Relaxed structures: P63/mmc Cr2AlC(0001) on I4/mcm W5Si3(110)

5 cells of Cr2AlC(0001) on 1 of W5Si3(110), with [1-100] along [001]; the film is strained by +0.7% and −3.9% in the plane and +0.8% along its normal. The learned potential PET-MAD placed the film on the substrate, for up to three pairs of terminations. DFT then relaxed up to 6 Å on each side of the interface, with the rest of the substrate held and the rest of the film rigid, and the same atoms of each slab alone.

The strained slab of P63/mmc Cr2AlC(0001) alone (10 Al, 10 C and 20 Cr atoms), relaxed in r2SCAN+rVV10:
40
Lattice="4.9253 0 0 2.4627 6.785 0 0 0 24" pbc="T T F"
Cr 1.581 0.649 6.693
Cr 4.044 2.006 6.693
Cr 1.581 3.362 6.693
Cr 4.044 4.72 6.693
Cr 6.507 6.077 6.693
C 3.214 0.649 7.721
C 0.752 2.006 7.721
C 3.214 3.363 7.721
C 5.677 4.72 7.721
C 3.214 6.077 7.721
Cr 4.857 0.65 8.83
Cr 2.395 2.007 8.83
Cr 4.857 3.364 8.83
Cr 2.395 4.721 8.83
Cr 4.857 6.078 8.83
Al 1.537 0.649 10.921
Al 4 2.006 10.921
Al 1.537 3.363 10.921
Al 3.999 4.72 10.921
Al 6.462 6.077 10.921
Cr 4.848 0.648 13.01
Cr 2.385 2.005 13.01
Cr 4.848 3.362 13.01
Cr 2.385 4.719 13.01
Cr 4.848 6.076 13.01
C 3.219 0.648 14.107
C 0.757 2.005 14.107
C 3.219 3.362 14.107
C 5.682 4.72 14.107
C 3.219 6.077 14.107
Cr 1.589 0.648 15.182
Cr 4.052 2.005 15.182
Cr 1.589 3.362 15.182
Cr 4.052 4.719 15.182
Cr 6.515 6.076 15.182
Al 4.883 0.649 17.362
Al 2.421 2.006 17.362
Al 4.883 3.363 17.362
Al 2.421 4.72 17.362
Al 4.883 6.077 17.362

The interface (10 Al, 10 C, 20 Cr, 12 Si and 20 W atoms), relaxed in r2SCAN+rVV10:
72
Lattice="4.9253 0 0 2.4627 6.785 0 0 0 40.32" pbc="T T F"
Si 1.232 0.001 7.392
Si 2.467 3.392 8.338
W 4.955 2.014 8.447
W 4.89 4.77 8.448
W 2.559 1.022 9.33
W 2.37 5.763 9.331
Si 4.945 1.097 10.742
Si 4.91 5.69 10.741
W 1.239 3.382 10.753
W 3.691 3.404 10.757
W 2.462 1.002 12.083
W 2.466 5.783 12.083
Si 2.463 3.393 13.004
W 4.925 2.029 13.116
W 4.925 4.756 13.116
Si 1.231 0 14.12
Si 3.694 0 14.12
W 2.463 2.029 15.124
W 2.463 4.756 15.124
Si 4.917 3.391 15.243
W 4.932 1.012 16.14
W 4.923 5.77 16.134
Si 2.485 1.094 17.514
W 3.702 3.382 17.541
W 6.157 3.398 17.52
Si 2.445 5.687 17.517
W 4.825 5.701 18.83
W 5.028 1.071 18.852
W 2.445 2.042 19.854
W 2.46 4.747 19.866
Si 4.948 3.389 19.969
Si 6.135 6.782 20.569
Cr 4.874 1.99 22.032
Cr 4.896 4.791 22.008
Cr 2.413 3.386 22.102
Cr 2.417 0.709 22.293
Cr 2.45 6.085 22.296
C 4.073 3.397 23.122
C 1.563 2.068 23.246
C 6.504 4.737 23.234
C 4.059 0.698 23.32
C 4.086 6.095 23.284
Cr 3.24 2.08 24.33
Cr 5.662 3.404 24.273
Cr 3.253 4.72 24.323
Cr 0.77 0.699 24.361
Cr 5.698 6.082 24.373
Al 2.392 0.692 26.434
Al 4.838 2.052 26.431
Al 2.362 3.401 26.428
Al 4.835 4.742 26.435
Al 2.394 6.104 26.435
Cr 0.765 0.682 28.523
Cr 3.228 2.039 28.523
Cr 5.69 3.396 28.523
Cr 3.228 4.753 28.523
Cr 5.69 6.11 28.523
C 4.062 0.683 29.62
C 1.599 2.04 29.62
C 4.062 3.397 29.62
C 6.524 4.754 29.62
C 4.062 6.111 29.62
Cr 2.432 0.682 30.695
Cr 4.894 2.039 30.695
Cr 2.432 3.396 30.695
Cr 4.894 4.753 30.695
Cr 2.432 6.11 30.695
Al 0.801 0.683 32.876
Al 3.263 2.04 32.876
Al 5.726 3.397 32.876
Al 3.263 4.754 32.876
Al 5.726 6.111 32.876

The interface (10 Al, 10 C, 20 Cr, 12 Si and 20 W atoms), relaxed in r2SCAN+rVV10:
72
Lattice="4.9253 0 0 2.4627 6.785 0 0 0 38.4" pbc="T T F"
Si 2.461 3.393 6.8
W 4.928 2.128 7.042
W 4.926 4.659 7.042
W 2.466 1.084 7.881
W 2.466 5.706 7.877
W 1.244 3.391 9.246
W 3.686 3.394 9.244
Si 4.925 1.072 9.261
Si 4.929 5.714 9.258
W 2.465 1.014 10.579
W 2.465 5.771 10.58
Si 2.462 3.392 11.525
W 4.926 2.033 11.619
W 4.926 4.754 11.618
Si 1.231 0 12.623
Si 3.694 0 12.623
W 2.463 2.029 13.627
W 2.463 4.756 13.627
Si 4.925 3.393 13.739
W 4.926 1.015 14.622
W 4.925 5.769 14.621
Si 2.459 1.098 16.034
W 1.236 3.393 16.03
W 3.69 3.392 16.048
Si 2.457 5.686 16.034
W 4.913 1.1 17.349
W 4.911 5.685 17.349
W 2.447 2.09 18.464
Si 4.933 3.393 18.521
W 2.446 4.694 18.464
Si 1.218 0.007 19.213
Si 6.143 6.777 19.213
Cr 4.919 1.995 20.7
Cr 4.917 4.789 20.7
Cr 2.433 3.392 20.786
Cr 2.456 0.696 21.038
Cr 2.455 6.089 21.037
C 4.094 3.392 21.805
C 1.583 2.072 21.945
C 6.508 4.712 21.946
C 4.112 0.702 22.054
C 4.112 6.081 22.053
Cr 3.264 2.086 23.037
Cr 5.68 3.392 22.986
Cr 3.263 4.697 23.037
Cr 0.799 0.708 23.099
Cr 5.724 6.075 23.099
Al 2.381 3.392 25.145
Al 2.422 0.687 25.158
Al 4.859 2.051 25.154
Al 4.859 4.733 25.154
Al 2.422 6.096 25.158
Cr 0.791 0.677 27.244
Cr 3.254 2.034 27.244
Cr 5.716 3.391 27.244
Cr 3.254 4.748 27.244
Cr 5.716 6.105 27.244
C 4.088 0.677 28.341
C 1.625 2.034 28.341
C 4.088 3.391 28.341
C 6.551 4.748 28.341
C 4.088 6.105 28.341
Cr 2.458 0.676 29.416
Cr 4.921 2.033 29.416
Cr 2.458 3.39 29.416
Cr 4.921 4.747 29.416
Cr 2.458 6.104 29.416
Al 0.827 0.677 31.596
Al 3.289 2.034 31.596
Al 5.752 3.391 31.596
Al 3.289 4.748 31.596
Al 5.752 6.105 31.596
